Relaxed surfaces of Cd3BrCl4OH (R-3m)

Miller indices refer to the conventional cell with roughly a = 3.8 Å, c = 102.8 Å. A slab's termination, or an adsorbate's site, needn't be the most stable one. Unless it was free, the lattice is the bulk crystal's, which may come from another functional.

A (0001) slab (2 Br, 6 Cd, 8 Cl, 2 H and 2 O atoms), relaxed in r2SCAN+D3(BJ) with the first 13 atoms held:
20
Lattice="3.7967 0 0 -1.8983 3.288 0 0 0 47.1149" pbc="T T F"
H 0 0 12.494
O 0 0 13.455
Cd 1.898 1.096 14.43
Cl 0 2.192 15.869
Cl 1.898 1.096 18.856
Cd 0 2.192 20.311
Cl 0 0 21.766
Cl 0 2.192 24.754
Cd 0 0 26.209
Cl 1.898 1.096 27.664
Cl 0 0 30.652
Cd 1.898 1.096 32.107
Cl 0 2.192 33.562
Br 0 0 7.188
Cd 0 2.192 8.852
Br 1.898 1.096 10.516
Cl 1.898 1.096 36.561
Cd 0 2.192 38.001
O 0 0 38.987
H 0 0 39.95

A (0001) slab (2 Br, 6 Cd, 8 Cl, 2 H and 2 O atoms), relaxed in r2SCAN+D3(BJ) with the first 14 atoms held:
20
Lattice="3.7967 0 0 -1.8983 3.288 0 0 0 46.1036" pbc="T T F"
Cl 1.898 1.096 13.088
Cd 0 2.192 14.543
Cl 0 0 15.998
Cl 0 2.192 18.985
Cd 0 0 20.424
O 1.898 1.096 21.399
H 1.898 1.096 22.361
Br 0 0 24.337
Cd 0 2.192 26.001
Br 1.898 1.096 27.664
H 0 0 29.641
O 0 0 30.602
Cd 1.898 1.096 31.577
Cl 0 2.192 33.016
Cl 0 0 7.174
Cd 1.898 1.096 8.635
Cl 0 2.192 10.093
Cl 1.898 1.096 36.009
Cd 0 2.192 37.465
Cl 0 0 38.928

A (0001) slab (4 Br, 12 Cd, 16 Cl, 4 H and 4 O atoms), relaxed in r2SCAN+D3(BJ) with the first 21 atoms held:
40
Lattice="3.7967 0 0 -1.8983 3.288 0 0 0 80.8149" pbc="T T F"
H 1.898 1.096 22.361
Br 0 0 24.337
Cd 0 2.192 26.001
Br 1.898 1.096 27.664
H 0 0 29.641
O 0 0 30.602
Cd 1.898 1.096 31.577
Cl 0 2.192 33.016
Cl 1.898 1.096 36.004
Cd 0 2.192 37.459
Cl 0 0 38.914
Cl 0 2.192 41.901
Cd 0 0 43.356
Cl 1.898 1.096 44.811
Cl 0 0 47.799
Cd 1.898 1.096 49.254
Cl 0 2.192 50.709
Cl 1.898 1.096 53.697
Cd 0 2.192 55.135
O 0 0 56.11
H 0 0 57.072
Cl 0 0 7.174
Cd 1.898 1.096 8.635
Cl 0 2.192 10.093
Cl 1.898 1.096 13.088
Cd 0 2.192 14.543
Cl 0 0 15.998
Cl 0 2.192 18.985
Cd 0 0 20.424
O 1.898 1.096 21.399
Br 0 2.192 59.048
Cd 1.898 1.096 60.712
Br 0 0 62.376
H 0 2.192 64.352
O 0 2.192 65.314
Cd 0 0 66.289
Cl 1.898 1.096 67.727
Cl 0 0 70.72
Cd 1.898 1.096 72.176
Cl 0 2.192 73.639
